Relaxed structures from a DFT study of the aqueous oxidation of the Si-Si bond of Si(SiH3)2(OH)-SiH3 (a cluster model of silicon) by Cl2; 3 further explicit waters, one-step oxidation

They can include metastable forms and fragments. Learned potentials proposed many of the starting structures.

The reactants' complex (2 Cl, 16 H, 4 O and 4 Si atoms, singlet), relaxed in B3LYP-D4 in a continuum of water:
26
pbc="F F F"
O 0.336 -0.785 0.179
Si -0.003 0.234 -1.121
Si 1.886 0.458 -2.506
Si -0.64 2.334 -0.269
Si -1.792 -0.75 -2.28
Cl 1.027 -3.106 -0.399
Cl 1.583 -5.031 -0.915
O -0.31 0.753 3.561
O -1.705 -1.086 2.056
O 1.885 0.165 2.066
H -1.047 -1.067 1.326
H 3.043 0.971 -1.724
H 2.266 -0.847 -3.11
H 1.588 1.42 -3.601
H 0.463 2.931 0.531
H -0.967 3.256 -1.389
H -1.836 2.2 0.605
H -1.398 -2.052 -2.878
H -2.937 -0.977 -1.357
H -2.227 0.165 -3.368
H -0.277 0.463 4.485
H 1.164 0.452 2.685
H -2.522 -0.742 1.663
H -0.901 0.104 3.105
H 2.327 0.983 1.789
H 0.995 -0.445 0.864

The products' complex (2 Cl, 16 H, 4 O and 4 Si atoms, singlet), relaxed in B3LYP-D4 in a continuum of water:
26
pbc="F F F"
O 0.22 0.219 1.218
Si 1.543 0.978 0.602
Si 1 2.826 -0.748
Si 3.149 -0.573 -0.126
Si -1.042 0.396 2.266
Cl 0.515 -0.18 -2.195
Cl 2.461 1.889 2.325
O -2.347 0.323 -1.109
O -2.706 -2.057 -0.408
O -0.317 -2.757 -0.693
H -1.435 0.269 -1.498
H 1.896 2.878 -1.93
H 1.209 4.077 0.035
H -0.417 2.797 -1.185
H 3.773 -0.118 -1.393
H 4.224 -0.669 0.901
H 2.564 -1.925 -0.299
H -1.78 1.647 1.968
H -1.932 -0.774 2.106
H -0.534 0.446 3.657
H -2.922 0.61 -1.837
H 0.046 -1.967 -1.172
H -1.713 -2.413 -0.468
H 0.169 -2.789 0.148
H -2.641 -1.043 -0.69
H -2.98 -2.09 0.526
